Relaxed structures: P63/m Ba4Ta2O9(10-12) on P42/mnm TiO2(110)

1 cell of Ba4Ta2O9(10-12) on 6 of TiO2(110), with [1-210] along [001]; the film is strained by −0.2% and −2.5% in the plane and +1.4% along its normal. The learned potential PET-MAD placed the film on the substrate, for up to three pairs of terminations. DFT then relaxed up to 6 Å on each side of the interface, with the rest of the substrate held and the rest of the film rigid, and the same atoms of each slab alone.

The interface (40 Ba, 234 O, 20 Ta and 72 Ti atoms), relaxed in r2SCAN+rVV10:
366
Lattice="5.9148 0 0 0 19.463 0 0 0 56" pbc="T T F"
O 0.01 6.484 6.834
O 2.968 6.484 6.834
O 0.01 12.972 6.834
O 2.968 12.972 6.834
O 0.01 19.46 6.834
O 2.968 19.46 6.834
Ti 1.497 0.003 7.896
Ti 4.454 0.003 7.896
Ti 1.497 6.491 7.896
Ti 4.454 6.491 7.896
Ti 1.497 12.979 7.896
Ti 4.454 12.979 7.896
O 1.484 2.026 7.962
O 4.441 2.026 7.962
O 1.485 4.46 7.968
O 4.442 4.46 7.968
O 1.484 8.514 7.962
O 4.441 8.514 7.962
O 1.485 10.948 7.968
O 4.442 10.948 7.968
O 1.484 15.001 7.962
O 4.441 15.001 7.962
O 1.485 17.436 7.968
O 4.442 17.436 7.968
Ti 0.004 3.245 8.29
Ti 2.961 3.245 8.29
Ti 0.004 9.732 8.29
Ti 2.961 9.732 8.29
Ti 0.004 16.22 8.29
Ti 2.961 16.22 8.29
O 0 0.003 9.373
O 2.958 0.003 9.373
O 0 6.491 9.373
O 2.958 6.491 9.373
O 0 12.978 9.373
O 2.958 12.978 9.373
O 0 3.242 10.087
O 2.957 3.242 10.087
O 0 9.73 10.087
O 2.957 9.73 10.087
O 0 16.218 10.087
O 2.957 16.218 10.087
Ti 0.012 -0.001 11.225
Ti 2.969 -0.001 11.225
Ti 0.012 6.487 11.225
Ti 2.969 6.487 11.225
Ti 0.012 12.974 11.225
Ti 2.969 12.974 11.225
O 1.478 1.298 11.334
O 4.436 1.298 11.334
O 1.478 5.187 11.333
O 4.435 5.187 11.333
O 1.478 7.786 11.334
O 4.436 7.786 11.334
O 1.478 11.675 11.333
O 4.435 11.675 11.333
O 1.478 14.273 11.334
O 4.436 14.273 11.334
O 1.478 18.162 11.333
O 4.435 18.162 11.333
Ti 1.478 3.243 11.445
Ti 4.436 3.243 11.445
Ti 1.478 9.731 11.445
Ti 4.436 9.731 11.445
Ti 1.478 16.218 11.445
Ti 4.436 16.218 11.445
O 0 3.244 12.621
O 2.957 3.244 12.621
O 0 9.732 12.621
O 2.957 9.732 12.621
O 0 16.219 12.621
O 2.957 16.219 12.621
O 0 0 13.325
O 2.957 0 13.325
O 0 6.488 13.325
O 2.957 6.488 13.325
O 0 12.975 13.325
O 2.957 12.975 13.325
Ti 1.479 0 14.595
Ti 4.436 0 14.595
O 1.479 1.974 14.595
O 4.436 1.974 14.595
Ti 0 3.244 14.595
Ti 2.957 3.244 14.595
O 1.479 4.514 14.595
O 4.436 4.514 14.595
Ti 1.479 6.488 14.595
Ti 4.436 6.488 14.595
O 1.479 8.462 14.595
O 4.436 8.462 14.595
Ti 0 9.732 14.595
Ti 2.957 9.732 14.595
O 1.479 11.001 14.595
O 4.436 11.001 14.595
Ti 1.479 12.975 14.595
Ti 4.436 12.975 14.595
O 1.479 14.949 14.595
O 4.436 14.949 14.595
Ti 0 16.219 14.595
Ti 2.957 16.219 14.595
O 1.479 17.489 14.595
O 4.436 17.489 14.595
O 0 0 15.865
O 2.957 0 15.865
O 0 6.488 15.865
O 2.957 6.488 15.865
O 0 12.975 15.865
O 2.957 12.975 15.865
O 0 3.244 16.569
O 2.957 3.244 16.569
O 0 9.732 16.569
O 2.957 9.732 16.569
O 0 16.219 16.569
O 2.957 16.219 16.569
Ti 0 0 17.839
Ti 2.957 0 17.839
O 1.479 1.27 17.839
O 4.436 1.27 17.839
Ti 1.479 3.244 17.839
Ti 4.436 3.244 17.839
O 1.479 5.218 17.839
O 4.436 5.218 17.839
Ti 0 6.488 17.839
Ti 2.957 6.488 17.839
O 1.479 7.758 17.839
O 4.436 7.758 17.839
Ti 1.479 9.732 17.839
Ti 4.436 9.732 17.839
O 1.479 11.705 17.839
O 4.436 11.705 17.839
Ti 0 12.975 17.839
Ti 2.957 12.975 17.839
O 1.479 14.245 17.839
O 4.436 14.245 17.839
Ti 1.479 16.219 17.839
Ti 4.436 16.219 17.839
O 1.479 18.193 17.839
O 4.436 18.193 17.839
O 0 3.244 19.109
O 2.957 3.244 19.109
O 0 9.732 19.109
O 2.957 9.732 19.109
O 0 16.219 19.109
O 2.957 16.219 19.109
O 0 0 19.813
O 2.957 0 19.813
O 0 6.488 19.813
O 2.957 6.488 19.813
O 0 12.975 19.813
O 2.957 12.975 19.813
Ti 1.475 6.517 20.996
Ti 4.438 6.521 20.994
O 4.437 17.552 21.049
Ti 4.436 19.441 20.985
Ti 1.479 19.45 20.986
O 1.477 1.948 21.083
O 4.441 1.952 21.082
Ti 2.963 3.248 21.142
Ti 5.91 3.246 21.139
O 1.48 4.527 21.088
O 4.436 4.527 21.091
O 1.476 8.406 21.07
O 4.438 8.403 21.063
Ti 2.957 9.757 21.134
Ti 5.907 9.757 21.136
O 1.479 10.971 21.092
O 4.434 10.972 21.085
Ti 1.472 12.989 21.096
Ti 4.434 12.995 21.111
O 1.48 14.985 21.139
O 4.436 14.984 21.136
O 1.479 17.551 21.053
Ti 0 16.227 21.183
Ti 2.955 16.226 21.182
O 2.95 6.485 22.346
O 0.002 12.949 22.33
O 2.958 12.943 22.328
O 0.004 6.473 22.375
O 0 19.455 22.363
O 2.961 19.456 22.361
O 2.959 3.208 23.044
O 2.97 9.658 23.036
O 5.898 9.667 23.034
O 0.007 3.23 23.054
O 2.965 16.407 23.061
O 5.912 16.406 23.061
Ti 2.97 6.503 24.134
Ti 2.969 19.448 24.148
Ti 5.879 6.453 24.18
O 1.48 14.308 24.189
O 4.434 14.321 24.172
Ti 5.913 19.444 24.151
Ti 1.495 3.181 24.317
Ti 1.472 9.701 24.298
O 4.41 5.212 24.381
O 1.467 11.74 24.45
O 4.443 11.741 24.389
Ti 2.95 13.048 24.379
Ti 5.912 13.082 24.412
O 1.487 1.213 24.481
O 4.442 1.224 24.475
O 1.471 7.661 24.502
O 4.431 7.661 24.51
Ti 1.477 16.226 24.465
Ti 4.433 16.209 24.498
Ti 4.463 3.233 24.575
O 1.492 5.238 24.558
Ti 4.431 9.828 24.55
O 1.484 18.291 24.591
O 4.44 18.287 24.607
O 0.063 3.175 25.588
O 2.931 3.199 25.582
O 0.052 9.676 25.557
O 2.899 9.699 25.558
O 0.017 16.228 25.621
O 2.942 16.225 25.622
O 3.004 13.325 26.197
O 5.874 13.37 26.239
O 5.041 5.408 27.231
Ba 1.446 11.313 27.215
Ba 1.599 4.667 27.326
O 4.52 11.319 27.424
Ta 4.4 13.375 27.62
O 4.412 15.16 28.239
Ba 1.424 15.011 28.394
O 3.316 3.346 28.803
Ba 1.357 7.966 28.775
O 2.962 12.869 28.843
Ba 4.455 17.773 28.844
Ba 1.436 1.408 28.862
Ta 4.549 4.993 28.964
O 5.759 12.863 29.019
O 3 6.082 29.163
O 0.021 3.407 29.3
O 2.818 9.956 29.277
Ta 4.365 10.96 29.307
O 4.846 0.805 29.409
O 5.766 9.816 29.695
O 5.831 6.175 29.765
O 0.439 16.903 30.189
Ta 4.364 2.376 30.454
Ba 1.474 11.703 30.919
O 3.195 17.167 30.902
O 2.61 1.879 30.976
O 4.116 11.785 30.984
O 4.225 4.342 31.071
Ba 1.561 4.781 31.225
Ba 4.479 14.446 31.175
O 1.769 14.715 31.303
O 1.848 7.845 31.438
Ba 4.474 7.496 31.49
Ta 1.543 16.737 31.755
O 5.251 2.01 32.063
O 1.161 18.327 32.744
O 0.326 12.915 32.829
O 0.094 15.773 33.046
Ba 4.478 18.083 33.057
O 0.355 6.17 33.243
Ba 1.532 1.367 33.345
Ta 1.525 7.954 33.29
O 5.805 8.891 33.266
Ba 4.489 11.099 33.346
O 3.164 13.299 33.421
Ta 1.534 14.242 33.401
O 2.701 16.03 33.453
Ba 4.496 4.114 33.63
O 2.963 6.427 33.649
O 1.894 3.871 33.945
O 2.731 9.285 33.856
O 3.297 0.211 34.83
Ta 1.515 5.455 34.9
Ba 4.476 14.805 35.152
O 1.162 14.344 35.257
O 0.208 0.561 35.433
O 1.261 7.517 35.389
Ba 4.465 7.641 35.578
Ba 1.551 17.385 35.599
O 5.803 5.011 35.745
O 4.759 17.515 35.796
O 4.852 10.675 35.923
Ba 1.539 10.224 36.026
Ta 4.501 0.108 36.281
O 2.713 5.342 36.354
O 4.119 1.694 37.234
O 3.284 15.745 37.319
Ba 1.521 1.45 37.547
O 3.051 18.603 37.536
O 3.313 8.999 37.733
Ba 4.49 4.197 37.835
Ta 4.482 10.784 37.78
O 2.847 11.721 37.756
Ba 1.531 13.929 37.837
O 0.207 16.128 37.912
Ta 4.491 17.072 37.891
O 5.659 18.86 37.943
Ba 1.538 6.944 38.12
O 0.006 9.257 38.139
O 5.689 12.115 38.346
O 4.851 6.7 38.435
O 0.339 3.041 39.321
Ta 4.473 8.285 39.39
Ba 1.519 17.635 39.642
O 4.119 17.174 39.747
O 3.165 3.391 39.923
O 4.218 10.347 39.879
Ba 4.509 0.752 40.089
Ba 1.508 10.47 40.068
O 2.846 7.841 40.235
O 1.801 0.882 40.286
O 1.894 13.505 40.414
Ba 4.496 13.054 40.516
Ta 1.544 2.938 40.771
O 5.67 8.172 40.844
O 1.161 4.524 41.724
O 0.326 18.575 41.809
O 0.094 1.97 42.026
Ba 4.478 4.28 42.037
O 0.355 11.829 42.223
O 5.805 14.551 42.246
Ba 1.532 7.027 42.325
Ta 1.525 13.614 42.27
Ba 4.489 16.759 42.327
Ta 1.534 0.439 42.381
O 2.701 2.227 42.433
O 3.164 18.958 42.402
Ba 4.496 9.774 42.61
O 2.963 12.087 42.629
O 2.731 14.944 42.836
O 1.894 9.53 42.925
Ta 1.497 11.138 43.898
O 5.606 6.971 44.126
O 1.224 0.501 44.268
Ba 4.472 0.765 44.251
O 2.813 6.242 44.269
O 1.289 13.09 44.359
Ba 1.61 3.725 44.582
Ba 4.513 13.735 44.568
O 4.761 4.19 44.668
O 5.812 10.495 44.74
O 4.98 16.633 44.755
Ba 1.677 16.504 44.92
Ta 4.41 6.164 45.35
O 2.506 10.712 45.482
Ba 1.485 7.959 45.712
O 3.484 2.17 46.142
O 3.966 7.772 46.322
O 3.389 18.227 46.379
O 3.255 15.256 46.539
O 3.079 4.984 46.56
O 5.72 5.496 46.74
O 0.061 15.106 46.739
Ta 4.68 16.873 46.651
Ta 4.537 3.572 46.833
Ba 4.507 10.264 46.823
O 0.395 2.795 46.88
Ba 1.646 0.513 46.956
O 4.535 12.707 47.028
O 0.365 17.829 47.014
Ba 1.572 12.994 47.068
Ta 4.544 14.294 48.183
Ba 1.588 4.487 48.402
O 4.063 3.548 48.615
O 4.468 16.299 48.574
Ba 1.542 16.039 48.852
O 2.951 13.913 49.045
O 0.087 13.891 49.217

The strained slab of P63/m Ba4Ta2O9(10-12) alone (40 Ba, 90 O and 20 Ta atoms), relaxed in r2SCAN+rVV10:
150
Lattice="5.9148 0 0 0 19.463 0 0 0 35.84" pbc="T T F"
O 2.984 13.959 6.506
O 0.101 13.93 6.693
Ba 1.516 11.802 6.914
O 4.941 4.891 7.159
O 4.503 11.551 7.187
Ba 1.483 3.903 7.357
Ta 4.421 13.559 7.566
Ba 1.466 14.849 8.705
O 4.448 15.146 8.724
Ba 1.406 7.869 8.806
O 2.691 10.037 8.757
Ta 4.451 4.829 8.941
O 2.666 5.59 8.884
Ba 4.45 17.599 8.93
O 3.284 2.901 8.979
O 3.006 12.763 9.007
Ta 4.3 10.988 9.115
O 5.906 3.425 9.204
O 5.729 12.589 9.212
O 5.014 0.624 9.407
O 5.573 9.625 9.405
O 5.491 6.232 9.653
Ba 1.562 0.407 10.063
O 0.563 17.157 10.257
Ta 4.558 2.225 10.391
Ba 1.386 11.331 10.854
O 3.992 11.255 10.999
O 3.169 17.361 11.021
O 4.196 4.196 11.078
Ba 1.441 4.686 11.191
Ba 4.46 14.145 11.19
O 1.773 14.78 11.389
O 0.23 2.151 11.483
Ba 4.492 7.68 11.5
O 1.834 7.91 11.477
O 3.359 1.411 11.602
Ta 1.56 16.734 11.86
O 1.165 18.347 12.821
O 0.33 12.936 12.906
O 0.097 15.793 13.123
Ba 4.482 18.104 13.134
O 0.359 6.19 13.319
O 5.808 8.911 13.343
Ba 1.536 1.387 13.422
Ta 1.528 7.974 13.367
Ba 4.492 11.119 13.423
O 3.168 13.319 13.498
Ta 1.537 14.262 13.478
O 2.705 16.05 13.529
Ba 4.499 4.134 13.707
O 2.966 6.447 13.726
O 2.735 9.305 13.932
O 1.897 3.891 14.022
O 3.3 0.232 14.907
Ta 1.519 5.476 14.977
Ba 4.479 14.826 15.229
O 1.165 14.364 15.334
O 0.211 0.581 15.509
O 1.264 7.537 15.466
Ba 4.468 7.661 15.655
Ba 1.555 17.405 15.676
O 5.807 5.032 15.822
O 4.762 17.535 15.873
O 4.855 10.695 16
Ba 1.542 10.244 16.102
Ta 4.505 0.128 16.358
O 2.716 5.362 16.431
O 4.122 1.714 17.311
O 3.287 15.765 17.396
Ba 1.524 1.47 17.624
O 3.055 18.623 17.613
O 3.316 9.02 17.81
O 2.851 11.741 17.833
Ba 4.493 4.217 17.912
Ta 4.486 10.804 17.857
Ba 1.535 13.949 17.913
O 0.21 16.149 17.988
Ta 4.494 17.092 17.968
O 5.662 18.88 18.02
Ba 1.542 6.964 18.197
O 0.009 9.277 18.216
O 5.692 12.135 18.422
O 4.855 6.721 18.512
O 0.343 3.062 19.397
Ta 4.476 8.306 19.467
Ba 1.522 17.655 19.719
O 4.123 17.194 19.824
O 3.169 3.411 20
O 4.222 10.367 19.956
Ba 1.511 10.491 20.145
Ba 4.512 0.772 20.166
O 2.849 7.862 20.312
O 1.804 0.902 20.363
O 1.898 13.525 20.491
Ba 4.5 13.074 20.593
Ta 1.547 2.958 20.848
O 5.673 8.192 20.921
O 1.165 4.544 21.801
O 0.33 18.595 21.886
O 0.097 1.99 22.103
Ba 4.482 4.3 22.114
O 0.359 11.85 22.3
Ta 1.528 13.634 22.347
O 5.808 14.571 22.323
Ba 1.536 7.047 22.402
Ba 4.492 16.779 22.404
Ta 1.537 0.459 22.458
O 2.705 2.247 22.51
O 3.168 18.979 22.479
Ba 4.499 9.794 22.687
O 2.966 12.107 22.706
O 2.735 14.965 22.913
O 1.897 9.551 23.002
Ta 1.5 11.159 23.975
O 5.61 6.991 24.203
O 1.228 0.521 24.345
Ba 4.475 0.786 24.328
O 2.816 6.263 24.346
O 1.292 13.11 24.436
Ba 4.516 13.755 24.645
Ba 1.613 3.745 24.659
O 4.765 4.21 24.745
O 5.816 10.515 24.817
O 4.983 16.653 24.831
Ba 1.681 16.524 24.997
Ta 4.413 6.184 25.427
O 2.509 10.732 25.559
Ba 1.489 7.98 25.789
O 3.487 2.19 26.219
O 3.969 7.792 26.399
O 3.392 18.248 26.456
O 3.083 5.005 26.637
O 3.258 15.277 26.615
Ta 4.683 16.894 26.728
O 5.723 5.517 26.817
O 0.064 15.126 26.816
Ta 4.54 3.592 26.91
Ba 4.511 10.284 26.9
Ba 1.649 0.533 27.033
O 0.398 2.816 26.957
O 4.539 12.727 27.105
Ba 1.575 13.014 27.145
O 0.369 17.85 27.091
Ta 4.548 14.314 28.26
Ba 1.591 4.507 28.479
O 4.066 3.568 28.692
O 4.471 16.319 28.651
Ba 1.545 16.059 28.929
O 2.954 13.934 29.121
O 0.09 13.912 29.294
